Relaxed structures: bilayer TlSiTe3

The layers stand free in vacuum.

The bilayer (4 Si, 12 Te and 4 Tl atoms), relaxed in r2SCAN+rVV10:
20
Lattice="7.1725 0 0 -3.5862 6.2115 0 0 0 25.92" pbc="T T F"
Te 4.807 0 7.479
Te 1.183 2.048 7.479
Te -2.404 4.163 7.479
Si 0 0 8.283
Tl 3.586 2.071 9.421
Tl 0 4.141 9.421
Si 0 0 10.622
Te 2.379 0 11.402
Te -1.189 2.06 11.402
Te 2.397 4.152 11.402
Te 4.794 0 14.518
Te 1.189 2.06 14.518
Te -2.397 4.152 14.518
Si 0 0 15.298
Tl 3.586 2.071 16.499
Tl 0 4.141 16.499
Si 0 0 17.637
Te 2.365 0 18.441
Te -1.183 2.048 18.441
Te 2.404 4.163 18.441

One layer alone (2 Si, 6 Te and 2 Tl atoms), relaxed in r2SCAN+rVV10:
10
Lattice="7.1725 0 0 -3.5862 6.2115 0 0 0 25.92" pbc="T T F"
Te 4.794 0 14.534
Te 1.189 2.06 14.534
Te -2.397 4.152 14.534
Si 0 0 15.311
Tl 3.586 2.071 16.482
Tl 0 4.141 16.482
Si 0 0 17.649
Te 2.378 0 18.428
Te -1.189 2.059 18.428
Te 2.397 4.153 18.428
